Relaxed surfaces of TiV2Sr3O9 (P-3m1)

Miller indices refer to the conventional cell with roughly a = 5.5 Å, c = 6.7 Å. A slab's termination, or an adsorbate's site, needn't be the most stable one. Unless it was free, the lattice is the bulk crystal's, which may come from another functional.

A (10-10) slab (54 O, 18 Sr, 6 Ti and 12 V atoms), relaxed in r2SCAN with the first 34 atoms held:
90
Lattice="5.4615 0 0 0 13.3736 0 0 0 29.5893" pbc="T T F"
O 1.352 1.133 12.43
O 4.109 1.133 12.43
O 1.352 7.82 12.43
O 4.109 7.82 12.43
V 0 2.272 13.211
Sr 0 5.601 13.211
O 2.731 5.554 13.226
V 0 8.958 13.211
O 2.731 12.241 13.226
Sr 0 12.288 13.211
O 1.365 3.343 13.999
O 4.096 3.343 13.999
O 1.365 10.03 13.999
O 4.096 10.03 13.999
O 0 1.133 14.772
Sr 2.731 1.086 14.787
V 2.731 4.415 14.787
O 0 7.82 14.772
Sr 2.731 7.773 14.787
V 2.731 11.102 14.787
O 1.378 5.554 15.568
O 4.083 5.554 15.568
O 1.378 12.241 15.568
O 4.083 12.241 15.568
Ti 0 0 16.364
Sr 0 3.343 16.364
O 2.731 3.343 16.364
Ti 0 6.687 16.364
Sr 0 10.03 16.364
O 2.731 10.03 16.364
O 1.378 1.133 17.16
O 4.083 1.133 17.16
O 1.378 7.82 17.16
O 4.083 7.82 17.16
O 2.736 1.317 7.34
O 2.728 8.004 7.34
Sr 2.734 5.705 8.51
Sr 2.735 12.392 8.51
O 0.003 5.744 8.618
O 0.006 12.431 8.618
V 2.735 2.322 8.657
V 2.734 9.008 8.657
O 1.372 3.344 8.972
O 4.094 3.346 8.973
O 1.373 10.031 8.979
O 4.095 10.033 8.966
V 0.006 4.556 9.911
V 0.006 11.243 9.911
O 2.734 1.185 9.994
O 2.738 7.872 9.994
Sr 0.005 1.108 10.205
Sr 0.004 7.795 10.205
O 1.405 5.582 10.817
O 4.071 5.58 10.822
O 1.403 12.268 10.819
O 4.07 12.267 10.82
O 0.007 3.343 11.485
O 0.005 10.03 11.485
Sr 2.731 3.384 11.746
Ti 2.739 6.642 11.729
Sr 2.731 10.071 11.746
Ti 2.739 13.329 11.729
V 2.737 2.318 17.909
Sr 2.729 5.555 17.895
V 2.737 9.005 17.909
Sr 2.729 12.241 17.894
O 0.012 5.59 18.002
O 0.012 12.277 18.002
O 1.43 3.334 18.717
O 4.107 3.368 18.716
O 1.43 10.021 18.717
O 4.107 10.055 18.716
Sr 0.015 1.063 19.388
Sr 0.015 7.75 19.388
O 2.772 1.13 19.554
O 2.772 7.817 19.554
V 5.453 4.34 19.702
V 5.453 11.027 19.702
O 4.125 5.499 20.501
O 1.327 5.56 20.47
O 1.328 12.246 20.47
O 4.125 12.186 20.501
O 0.065 3.158 20.932
O 0.065 9.845 20.932
Ti 2.739 6.631 20.955
Ti 2.739 13.318 20.955
Sr 2.736 3.21 21.115
Sr 2.736 9.897 21.115
O 2.729 1.072 22.261
O 2.729 7.759 22.261

A (10-10) slab (54 O, 18 Sr, 6 Ti and 12 V atoms, net moment 1.8 μB), relaxed in r2SCAN with the first 30 atoms held:
90
Lattice="5.4615 0 0 0 13.3736 0 0 0 28.8159" pbc="T T F"
O 1.365 3.343 12.43
O 4.096 3.343 12.43
O 1.365 10.03 12.43
O 4.096 10.03 12.43
O 0 1.133 13.203
Sr 2.731 1.086 13.218
V 2.731 4.415 13.218
O 0 7.82 13.203
Sr 2.731 7.773 13.218
V 2.731 11.102 13.218
O 1.378 5.554 13.999
O 4.083 5.554 13.999
O 1.378 12.241 13.999
O 4.083 12.241 13.999
Ti 0 0 14.795
Sr 0 3.343 14.795
O 2.731 3.343 14.795
Ti 0 6.687 14.795
Sr 0 10.03 14.795
O 2.731 10.03 14.795
O 1.378 1.133 15.59
O 4.083 1.133 15.59
O 1.378 7.82 15.59
O 4.083 7.82 15.59
V 2.731 2.272 16.371
O 0 5.554 16.386
Sr 2.731 5.601 16.371
V 2.731 8.958 16.371
O 0 12.241 16.386
Sr 2.731 12.288 16.371
O 1.265 3.519 7.782
O 4.196 3.519 7.782
O 1.266 10.207 7.776
O 4.195 10.207 7.776
Sr 0 1.134 8.402
Sr 0 7.819 8.4
O 2.731 1.219 8.604
V 0 4.238 8.563
O 2.731 7.903 8.594
V 0 10.923 8.557
O 1.265 5.674 9.256
O 4.197 5.674 9.256
O 1.265 12.36 9.254
O 4.197 12.36 9.254
Ti 2.731 6.662 9.816
Ti 2.731 13.342 9.817
Sr 2.731 3.36 9.89
Sr 2.731 10.042 9.887
O 0 3.341 10.106
O 0 10.024 10.098
O 1.316 1.178 10.934
O 4.145 1.178 10.934
O 1.322 7.864 10.933
O 4.139 7.864 10.933
Sr 0 5.538 11.596
Sr 0 12.218 11.593
V 0 2.135 11.663
O 2.731 5.518 11.726
V 0 8.824 11.656
O 2.731 12.213 11.722
O 1.366 3.337 17.204
O 4.096 3.337 17.204
O 1.367 10.05 17.228
O 4.094 10.05 17.228
Sr 0 1.058 17.799
Sr 0 7.74 17.783
V 0 4.436 17.916
V 0 11.121 17.908
O 2.731 1.14 18.076
O 2.731 7.85 18.079
O 1.319 5.627 18.78
O 4.143 5.627 18.78
O 1.315 12.303 18.803
O 4.146 12.303 18.803
Sr 2.731 3.285 19.407
Sr 2.731 9.999 19.435
Ti 2.731 6.493 19.649
Ti 2.731 13.202 19.645
O 0 3.406 19.721
O 0 10.083 19.767
O 1.417 1.123 20.676
O 4.045 1.123 20.676
O 1.414 7.743 20.727
O 4.047 7.743 20.727
V 0 8.688 20.831
V 0 2.053 20.935
O 2.731 5.259 21.002
Sr 0 5.498 21.033
O 2.731 12.009 21.033
Sr 0 12.199 21.053

A (01-12) slab (72 O, 24 Sr, 8 Ti and 16 V atoms), relaxed in r2SCAN with the first 44 atoms held:
120
Lattice="5.4615 0 0 0 23.1686 0 0 0 26.3206" pbc="T T F"
O 1.352 5.166 11.33
O 4.109 5.166 11.33
O 1.352 16.75 11.33
O 4.109 16.75 11.33
Ti 2.731 3.862 11.795
Sr 0 9.654 11.795
O 2.731 9.654 11.795
Ti 2.731 15.447 11.795
Sr 0 21.239 11.795
O 2.731 21.239 11.795
O 1.352 2.559 12.261
O 4.109 2.559 12.261
O 1.352 14.143 12.261
O 4.109 14.143 12.261
V 0 1.264 12.74
O 0 7.079 12.682
Sr 2.731 7.064 12.729
V 0 12.848 12.74
Sr 2.731 18.648 12.729
O 0 18.663 12.682
O 1.365 0.001 13.16
O 4.096 0.001 13.16
O 1.365 11.585 13.16
O 4.096 11.585 13.16
Sr 0 4.523 13.592
O 2.731 4.508 13.639
V 2.731 10.323 13.58
Sr 0 16.107 13.592
O 2.731 16.092 13.639
V 2.731 21.907 13.58
O 1.378 9.028 14.06
O 4.083 9.028 14.06
O 1.378 20.612 14.06
O 4.083 20.612 14.06
O 0 1.932 14.525
Sr 2.731 1.932 14.525
Ti 0 7.724 14.525
O 0 13.517 14.525
Sr 2.731 13.517 14.525
Ti 0 19.309 14.525
O 1.378 6.421 14.991
O 4.083 6.421 14.991
O 1.378 18.005 14.991
O 4.083 18.005 14.991
O 2.745 3.664 7.249
O 2.746 15.248 7.249
O 2.775 8.185 8.233
O 2.775 19.769 8.233
V 2.726 2.39 8.291
Sr 0.01 8.254 8.335
V 2.726 13.974 8.291
Sr 0.011 19.838 8.336
O 1.296 1.423 8.406
O 4.141 1.406 8.44
O 1.296 13.008 8.405
O 4.141 12.99 8.44
O 0.025 5.813 9.022
O 0.026 17.397 9.022
Ti 0.007 0.003 9.147
Sr 2.722 5.774 9.052
Ti 0.007 11.587 9.147
Sr 2.722 17.358 9.052
O 1.336 10.325 9.34
O 1.336 21.909 9.34
O 4.152 10.321 9.385
O 4.152 21.905 9.385
V 2.731 8.947 9.834
V 2.731 20.531 9.834
O 2.715 3.217 9.86
O 2.715 14.802 9.86
Sr 5.459 3.322 10.046
Sr 5.459 14.907 10.046
O 4.132 7.717 10.437
O 1.364 7.753 10.419
O 1.364 19.337 10.419
O 4.132 19.302 10.437
O 0.015 0.663 10.81
V 5.452 6.467 10.829
O 0.015 12.247 10.81
V 5.452 18.052 10.829
Sr 2.738 0.531 10.971
Sr 2.738 12.115 10.971
Sr 0.007 11.056 15.35
Sr 0.007 22.64 15.35
V 2.722 5.119 15.491
O 2.746 10.924 15.511
V 2.722 16.704 15.491
O 2.746 22.508 15.511
O 4.095 3.834 15.901
O 1.402 3.869 15.884
O 4.095 15.418 15.901
O 1.402 15.454 15.884
Sr 2.728 8.264 16.275
Sr 2.728 19.849 16.275
V 0 2.64 16.486
O 5.445 8.369 16.46
V 0 14.224 16.486
O 5.445 19.954 16.46
O 1.421 1.266 16.936
O 1.421 12.85 16.936
O 4.067 1.262 16.98
O 4.067 12.846 16.98
Ti 2.738 0 17.173
Ti 2.738 11.584 17.173
O 2.756 5.774 17.299
Sr 5.453 5.813 17.269
O 2.756 17.358 17.299
Sr 5.453 17.397 17.269
O 1.41 10.181 17.881
O 4.027 10.163 17.915
O 4.027 21.748 17.915
O 1.41 21.765 17.881
Sr 2.741 3.333 17.985
V 5.456 9.197 18.03
Sr 2.741 14.917 17.985
V 5.456 20.781 18.03
O 0.045 3.402 18.087
O 0.045 14.986 18.087
O 0.015 7.923 19.072
O 0.015 19.507 19.072

A (01-11) slab (54 O, 18 Sr, 6 Ti and 12 V atoms), relaxed in r2SCAN with the first 30 atoms held:
90
Lattice="5.4615 0 0 0 16.3809 0 0 0 25.101" pbc="T T F"
O 1.352 1.347 11.591
O 4.109 1.347 11.591
Ti 2.731 2.731 11.586
O 1.352 4.116 11.582
O 4.109 4.116 11.582
V 0 5.496 11.561
O 1.365 6.827 11.586
O 4.096 6.827 11.586
V 2.731 8.157 11.611
O 1.378 9.537 11.591
O 4.083 9.537 11.591
Ti 0 10.922 11.586
O 1.378 12.306 11.582
O 4.083 12.306 11.582
V 2.731 13.687 11.561
O 1.365 15.017 11.586
O 4.096 15.017 11.586
V 0 16.347 11.611
O 0 0.002 13.517
Sr 2.731 0.002 13.517
O 2.731 2.726 13.54
Sr 0 2.755 13.5
Sr 2.731 5.439 13.533
O 0 5.468 13.494
Sr 0 8.192 13.517
O 2.731 8.192 13.517
O 0 10.916 13.54
Sr 2.731 10.946 13.5
Sr 0 13.629 13.533
O 2.731 13.659 13.494
O 1.377 1.294 7.715
O 4.085 1.294 7.715
O 1.362 3.993 7.696
O 4.099 3.993 7.696
O 1.343 6.672 7.653
O 4.118 6.672 7.653
O 1.354 9.484 7.715
O 4.108 9.484 7.715
O 1.369 12.183 7.696
O 4.093 12.183 7.696
O 1.388 14.862 7.653
O 4.074 14.862 7.653
Ti 0 0.127 7.786
V 2.731 2.883 7.787
V 0 5.573 7.815
Ti 2.731 8.317 7.786
V 0 11.073 7.787
V 2.731 13.764 7.815
Sr 2.731 0.073 9.593
Sr 0 2.75 9.601
O 2.731 2.724 9.621
O 0 5.45 9.619
Sr 2.731 5.475 9.625
O 2.731 8.124 9.617
Sr 0 8.263 9.593
O 0 10.914 9.621
Sr 2.731 10.94 9.602
O 2.731 13.64 9.619
Sr 0 13.665 9.625
O 0 16.315 9.617
V 0 0.038 15.458
O 1.362 1.353 15.458
O 4.1 1.353 15.458
V 2.731 2.699 15.514
O 1.372 4.089 15.469
O 4.089 4.089 15.469
Ti 0 5.454 15.505
O 1.377 6.848 15.465
O 4.084 6.848 15.465
V 2.731 8.228 15.458
O 1.369 9.543 15.458
O 4.092 9.543 15.458
V 0 10.89 15.514
O 1.359 12.279 15.469
O 4.103 12.279 15.469
Ti 2.731 13.644 15.505
O 1.354 15.038 15.465
O 4.108 15.038 15.465
Sr 0 2.712 17.199
Sr 2.731 5.504 17.201
Sr 0 8.167 17.211
Sr 2.731 10.903 17.199
Sr 0 13.695 17.201
Sr 2.731 16.357 17.211
O 0 0.021 17.397
O 2.731 2.718 17.364
O 0 5.466 17.427
O 2.731 8.211 17.397
O 0 10.909 17.364
O 2.731 13.657 17.427

A (11-22) slab (90 O, 30 Sr, 10 Ti and 20 V atoms, net moment 0.2 μB), relaxed in r2SCAN with the first 54 atoms held:
150
Lattice="9.4595 0 0 0 17.2674 0 0 0 26.6566" pbc="T T F"
O 5.526 6.901 11.544
O 5.526 15.535 11.544
O 0.796 6.885 11.564
O 0.796 15.518 11.564
Sr 6.306 0.841 11.9
O 1.591 0.877 11.93
V 1.577 5.147 11.891
O 1.591 9.511 11.93
Sr 6.306 9.475 11.9
V 1.577 13.781 11.891
O 2.365 3.453 12.271
O 7.095 3.453 12.271
O 2.365 12.087 12.271
O 7.095 12.087 12.271
O 3.138 6.029 12.612
Sr 7.883 6.065 12.641
O 3.138 14.663 12.612
Sr 7.883 14.699 12.641
V 3.153 1.759 12.65
V 3.153 10.393 12.65
O 3.934 0.022 12.977
O 8.664 0.005 12.997
O 8.664 8.639 12.997
O 3.934 8.656 12.977
Sr 0 2.589 13.328
O 4.73 2.589 13.328
Ti 4.73 6.906 13.328
Sr 0 11.223 13.328
O 4.73 11.223 13.328
Ti 4.73 15.54 13.328
O 0.796 5.173 13.659
O 5.526 5.157 13.679
O 0.796 13.807 13.659
O 5.526 13.791 13.679
V 6.306 3.42 14.006
Sr 1.577 7.747 14.015
O 6.321 7.784 14.045
V 6.306 12.053 14.006
Sr 1.577 16.381 14.015
O 6.321 16.417 14.045
O 2.365 1.726 14.386
O 7.095 1.726 14.386
O 2.365 10.359 14.386
O 7.095 10.359 14.386
O 7.868 4.302 14.727
O 7.868 12.935 14.727
V 7.883 0.032 14.765
Sr 3.153 4.338 14.756
V 7.883 8.666 14.765
Sr 3.153 12.972 14.756
O 3.934 6.912 15.112
O 8.664 6.928 15.092
O 3.934 15.545 15.112
O 8.664 15.562 15.092
O 2.126 5.649 7.489
O 1.596 12.911 7.836
O 2.638 15.266 7.977
O 3.602 3.185 8.353
O 3.925 11.865 8.438
V 2.969 13.688 8.404
V 3.262 4.994 8.496
Sr 7.981 1.053 8.596
Sr 7.998 9.644 8.613
O 5.339 0.169 8.934
O 8.777 3.381 8.86
O 5.479 8.702 8.935
O 8.624 11.968 8.858
O 4.633 5.978 8.952
O 4.923 14.568 9.038
Ti 4.761 1.854 9.176
Sr 0.107 6.014 9.194
Ti 4.819 10.461 9.191
Sr 0.06 14.597 9.152
O 0.779 0.111 9.439
O 0.819 8.68 9.421
O 6.251 2.649 9.717
V 6.238 6.869 9.755
Sr 1.52 11.218 9.805
V 6.211 15.369 9.842
Sr 1.483 2.56 9.927
O 6.29 11.178 9.854
O 2.371 5.056 10.036
O 7.754 16.42 10.037
O 7.117 5.255 10.082
O 2.516 13.756 10.123
O 7.837 7.804 10.2
O 7.214 13.894 10.225
V 7.925 3.567 10.436
Sr 3.105 16.335 10.357
V 7.949 12.149 10.465
Sr 3.121 7.763 10.593
O 3.87 1.686 10.73
O 3.864 10.242 10.716
O 8.586 1.705 10.892
O 8.648 10.349 10.902
O 0.059 12.954 11.145
Ti 0.093 0.042 11.198
O 0.002 4.346 11.191
Ti 0.065 8.675 11.201
Sr 4.775 12.967 11.295
Sr 4.821 4.371 11.362
Sr 4.542 9.395 15.328
Sr 4.638 0.764 15.39
O 9.385 0.898 15.526
Ti 9.45 5.202 15.464
O 9.426 9.494 15.483
Ti 9.452 13.823 15.476
O 0.783 3.445 15.734
O 0.814 12.053 15.772
O 5.633 3.496 15.941
O 5.584 12.103 15.929
Sr 6.274 6.043 16.076
O 1.748 14.544 16.13
V 1.444 1.741 16.224
O 1.662 5.949 16.161
V 1.46 10.285 16.29
Sr 6.213 14.795 16.355
O 2.173 17.195 16.447
O 2.264 8.549 16.461
O 6.94 0.061 16.556
O 7.09 8.739 16.635
Sr 7.985 11.332 16.736
O 3.163 2.639 16.781
Sr 7.973 2.669 16.819
O 3.176 11.143 16.934
V 3.049 6.948 17.124
V 2.988 15.793 17.056
O 8.711 5.164 17.243
O 8.758 13.797 17.24
Ti 4.641 3.332 17.439
Ti 4.693 11.887 17.483
O 4.494 16.46 17.465
O 4.097 5.094 17.577
Sr 9.433 7.768 17.598
O 4.756 7.928 17.656
Sr 9.404 16.442 17.685
O 0.876 1.909 17.824
O 0.692 10.442 17.834
O 4.182 13.532 17.823
Sr 1.507 4.351 18.088
V 6.173 8.816 18.119
Sr 1.588 13.01 18.077
V 6.518 0.268 18.271
O 5.493 1.898 18.279
O 5.9 10.589 18.328
O 2.158 6.788 18.539
O 2.118 15.474 18.481
O 7.932 0.984 18.78
O 6.68 15.995 18.845
O 7.2 8.1 19.179
